Relaxed point defects in PdSi5S12K2 (I4/mcm)

Each is one defect in a periodic cell, named by the atoms that it adds and removes. Nearby atoms may have rearranged, and its site needn't be the most stable one. Unless it was free, the lattice is the bulk crystal's, which may come from another functional.

P in place of one S atom (K8PPd4S47Si20, atomic moments summing to 0.5 μB), loosely relaxed in r2SCAN:
80
Lattice="-7.9916 -7.9916 0 7.9916 -7.9916 0 -3.9958 -3.9958 17.3124" pbc="T T T"
Pd -3.997 -7.996 0.001
Pd 3.985 -8.007 0
Pd 0.006 -3.991 0.001
S -1.152 -13.141 1.696
S 1.153 -10.827 1.684
S -2.843 -9.152 1.707
S 5.181 -9.119 1.681
S -5.157 -6.844 1.704
S 2.879 -6.822 1.693
S -1.146 -5.152 1.704
S 1.164 -2.838 1.708
K -3.993 -4.019 2.726
K 0.013 -15.968 2.836
K -3.977 -11.982 2.835
K -0.022 -7.989 2.76
Si 0.004 -11.982 2.977
Si -3.996 -7.992 2.991
Si 4.005 -8.003 3.019
Si 0.006 -3.994 2.99
S -2.829 -14.842 4.474
S 1.149 -13.116 4.467
S -1.134 -10.841 4.468
P 2.799 -9.199 4.467
S -5.133 -9.13 4.483
S -2.857 -6.847 4.478
S 1.143 -5.133 4.482
S -1.138 -2.856 4.477
Si 0.01 -11.976 5.859
Si -3.993 -7.987 5.871
Si 4.008 -7.996 5.868
Si 0.001 -3.993 5.872
S -1.134 -13.123 7.249
S -6.85 -10.84 7.266
S 1.146 -10.834 7.26
S -2.849 -9.129 7.264
S 5.188 -9.105 7.284
S -5.137 -6.847 7.266
S 2.913 -6.798 7.28
S -1.144 -5.135 7.265
Si 0.003 -11.981 8.646
Si -3.951 -15.951 8.659
Si -7.992 -11.985 8.659
Si -3.994 -7.99 8.658
S 1.147 -13.124 10.041
S -1.143 -10.84 10.039
S 2.876 -9.104 10.041
S -2.811 -14.824 10.071
S -6.85 -13.13 10.051
S -9.135 -10.845 10.054
S -5.136 -9.135 10.05
S -2.852 -6.848 10.053
Si -3.977 -15.968 11.443
Si -7.99 -11.987 11.445
Si -0.001 -11.983 11.43
Si -3.995 -7.992 11.445
S -2.85 -17.121 12.835
S -5.123 -14.832 12.832
S -1.143 -13.125 12.821
S -6.85 -10.847 12.836
S 1.134 -10.846 12.827
S -2.856 -9.131 12.836
S -5.136 -6.852 12.834
S -1.139 -5.135 12.837
Si -3.991 -15.979 14.319
Si -7.99 -11.987 14.325
Si -0.006 -11.989 14.307
Si -3.995 -7.989 14.324
K -4.001 -11.987 14.516
K 4.001 -11.979 14.514
K -7.993 -7.997 14.505
K 0.006 -7.985 14.513
S -5.154 -17.138 15.593
S -2.833 -14.823 15.601
S -6.833 -13.144 15.607
S 1.149 -13.147 15.594
S -9.145 -10.831 15.609
S -1.161 -10.838 15.6
S -5.151 -9.143 15.61
S -2.837 -6.83 15.605
Pd -3.995 -15.981 17.301
